Relaxed surfaces of RuSi (I4/mmm)

Miller indices refer to the conventional cell with roughly a = 2.9 Å, c = 25.7 Å. A slab's termination, or an adsorbate's site, needn't be the most stable one. Unless it was free, the lattice is the bulk crystal's, which may come from another functional.

A (107) slab (16 Ru and 16 Si atoms), relaxed in RPBE:
32
Lattice="2.9044 0 0 -1.4522 16.5285 0 0 0 22.7403" pbc="T T F"
Si 1.452 2.939 7.34
Ru 0 1.05 7.623
Si 0 15.486 7.727
Si 1.452 9.155 8.081
Ru 0 11.175 8.199
Ru 1.452 13.48 8.15
Si 1.452 5.11 8.381
Ru 0 7.112 8.369
Si 1.452 1.248 9.566
Ru 1.452 15.829 9.909
Si 0 13.741 10.096
Ru 0 9.373 10.225
Si 1.452 7.338 10.306
Ru 1.452 11.718 10.387
Ru 0 5.156 10.527
Si 1.452 3.206 10.83
Si 0 16.012 11.91
Ru 1.452 14.062 12.213
Ru 0 7.5 12.353
Si 0 11.88 12.434
Ru 1.452 9.845 12.515
Si 1.452 5.477 12.645
Ru 0 3.389 12.832
Si 1.452 1.442 13.174
Ru 1.452 12.106 14.371
Si 0 14.108 14.359
Ru 1.452 8.044 14.541
Ru 0 5.738 14.59
Si 0 10.063 14.66
Si 1.452 3.732 15.014
Ru 0 1.64 15.118
Si 0 16.279 15.4

A (107) slab with H added as an adsorbate (1 H, 48 Ru and 48 Si atoms), relaxed in RPBE with the first 48 atoms held:
97
Lattice="8.7133 0 0 -1.4522 16.5285 0 0 0 22.7403" pbc="T T F"
Si 1.452 2.939 6.09
Si 4.357 2.939 6.09
Si 7.261 2.939 6.09
Ru 0 1.05 6.373
Ru 2.904 1.05 6.373
Ru 5.809 1.05 6.373
Si 0 15.486 6.477
Si 2.904 15.486 6.477
Si 5.809 15.486 6.477
Si 1.452 9.155 6.831
Si 4.357 9.155 6.831
Si 7.261 9.155 6.831
Ru 0 11.175 6.949
Ru 2.904 11.175 6.949
Ru 5.809 11.175 6.949
Ru 1.452 13.48 6.9
Ru 4.357 13.48 6.9
Ru 7.261 13.48 6.9
Si 1.452 5.11 7.131
Si 4.357 5.11 7.131
Si 7.261 5.11 7.131
Ru 0 7.112 7.119
Ru 2.904 7.112 7.119
Ru 5.809 7.112 7.119
Si 1.452 1.248 8.316
Si 4.357 1.248 8.316
Si 7.261 1.248 8.316
Ru 1.452 15.829 8.659
Ru 4.357 15.829 8.659
Ru 7.261 15.829 8.659
Si 0 13.741 8.846
Si 2.904 13.741 8.846
Si 5.809 13.741 8.846
Ru 0 9.373 8.975
Ru 2.904 9.373 8.975
Ru 5.809 9.373 8.975
Si 1.452 7.338 9.056
Si 4.357 7.338 9.056
Si 7.261 7.338 9.056
Ru 1.452 11.718 9.137
Ru 4.357 11.718 9.137
Ru 7.261 11.718 9.137
Ru 0 5.156 9.277
Ru 2.904 5.156 9.277
Ru 5.809 5.156 9.277
Si 1.452 3.206 9.58
Si 4.357 3.206 9.58
Si 7.261 3.206 9.58
Si 0 16.011 10.656
Si 2.905 16.013 10.657
Si 5.808 16.013 10.657
Ru 1.452 14.065 10.963
Ru 4.356 14.065 10.964
Ru 7.261 14.064 10.964
Ru 0.002 7.5 11.092
Ru 2.902 7.5 11.092
Ru 5.809 7.504 11.127
Si 0 11.882 11.183
Si 2.904 11.881 11.183
Si 5.809 11.877 11.182
Ru 1.451 9.839 11.253
Ru 4.356 9.841 11.264
Ru 7.261 9.842 11.265
Si 1.453 5.483 11.409
Si 4.351 5.477 11.397
Si 7.267 5.477 11.398
Ru -0.001 3.394 11.585
Ru 2.905 3.393 11.584
Ru 5.808 3.391 11.584
Si 1.452 1.438 11.921
Si 4.359 1.442 11.921
Si 7.259 1.442 11.92
Ru 1.452 12.11 13.117
Ru 4.358 12.103 13.118
Ru 7.26 12.104 13.119
Si -0.003 14.104 13.104
Si 2.908 14.105 13.106
Si 5.807 14.103 13.107
Ru 5.809 5.741 13.337
Ru 4.364 8.044 13.291
Ru 7.252 8.044 13.291
Ru 1.451 8.077 13.307
Ru 0.015 5.703 13.383
Ru 2.889 5.701 13.383
Si 0 10.065 13.405
Si 2.903 10.064 13.404
Si 5.808 10.058 13.414
Si 1.453 3.684 13.74
Si 4.362 3.727 13.775
Si 7.257 3.728 13.774
Ru -0.003 1.623 13.861
Ru 2.908 1.623 13.862
Ru 5.81 1.644 13.866
Si 0 16.27 14.148
Si 2.918 16.27 14.155
Si 5.797 16.27 14.154
H 1.47 6.583 14.394

A (107) slab with H added as an adsorbate (1 H, 48 Ru and 48 Si atoms), relaxed in RPBE with the first 48 atoms held:
97
Lattice="8.7133 0 0 -1.4522 16.5285 0 0 0 22.7403" pbc="T T F"
Si 1.452 2.939 6.09
Si 4.357 2.939 6.09
Si 7.261 2.939 6.09
Ru 0 1.05 6.373
Ru 2.904 1.05 6.373
Ru 5.809 1.05 6.373
Si 0 15.486 6.477
Si 2.904 15.486 6.477
Si 5.809 15.486 6.477
Si 1.452 9.155 6.831
Si 4.357 9.155 6.831
Si 7.261 9.155 6.831
Ru 0 11.175 6.949
Ru 2.904 11.175 6.949
Ru 5.809 11.175 6.949
Ru 1.452 13.48 6.9
Ru 4.357 13.48 6.9
Ru 7.261 13.48 6.9
Si 1.452 5.11 7.131
Si 4.357 5.11 7.131
Si 7.261 5.11 7.131
Ru 0 7.112 7.119
Ru 2.904 7.112 7.119
Ru 5.809 7.112 7.119
Si 1.452 1.248 8.316
Si 4.357 1.248 8.316
Si 7.261 1.248 8.316
Ru 1.452 15.829 8.659
Ru 4.357 15.829 8.659
Ru 7.261 15.829 8.659
Si 0 13.741 8.846
Si 2.904 13.741 8.846
Si 5.809 13.741 8.846
Ru 0 9.373 8.975
Ru 2.904 9.373 8.975
Ru 5.809 9.373 8.975
Si 1.452 7.338 9.056
Si 4.357 7.338 9.056
Si 7.261 7.338 9.056
Ru 1.452 11.718 9.137
Ru 4.357 11.718 9.137
Ru 7.261 11.718 9.137
Ru 0 5.156 9.277
Ru 2.904 5.156 9.277
Ru 5.809 5.156 9.277
Si 1.452 3.206 9.58
Si 4.357 3.206 9.58
Si 7.261 3.206 9.58
Si 0 16.012 10.658
Si 2.904 16.012 10.657
Si 5.808 16.012 10.658
Ru 1.452 14.065 10.962
Ru 4.356 14.063 10.963
Ru 7.261 14.065 10.962
Ru -0.002 7.511 11.09
Ru 2.903 7.509 11.1
Ru 5.81 7.511 11.101
Si 0 11.887 11.183
Si 2.906 11.88 11.183
Si 5.807 11.88 11.182
Ru 1.449 9.84 11.258
Ru 4.357 9.839 11.272
Ru 7.262 9.84 11.261
Si 1.453 5.479 11.393
Si 4.357 5.481 11.4
Si 7.258 5.477 11.393
Ru 0 3.384 11.579
Ru 2.905 3.388 11.581
Ru 5.807 3.389 11.58
Si 1.451 1.441 11.922
Si 4.357 1.441 11.922
Si 7.262 1.442 11.921
Ru 1.455 12.11 13.117
Ru 4.357 12.104 13.12
Ru 7.258 12.109 13.118
Si -0.001 14.108 13.105
Si 2.908 14.108 13.105
Si 5.805 14.108 13.106
Ru -0.001 5.687 13.348
Ru 2.909 5.731 13.341
Ru 5.801 5.73 13.343
Ru 4.356 8.039 13.29
Ru 1.437 8.06 13.32
Ru 7.277 8.06 13.321
Si -0.002 10.084 13.38
Si 2.903 10.059 13.415
Si 5.81 10.058 13.417
Si 1.462 3.717 13.761
Si 4.355 3.729 13.762
Si 7.253 3.719 13.758
Ru 0 1.628 13.866
Ru 2.907 1.633 13.864
Ru 5.808 1.639 13.865
Si 0.003 16.275 14.152
Si 2.908 16.273 14.157
Si 5.803 16.275 14.154
H -0.003 7.259 14.366
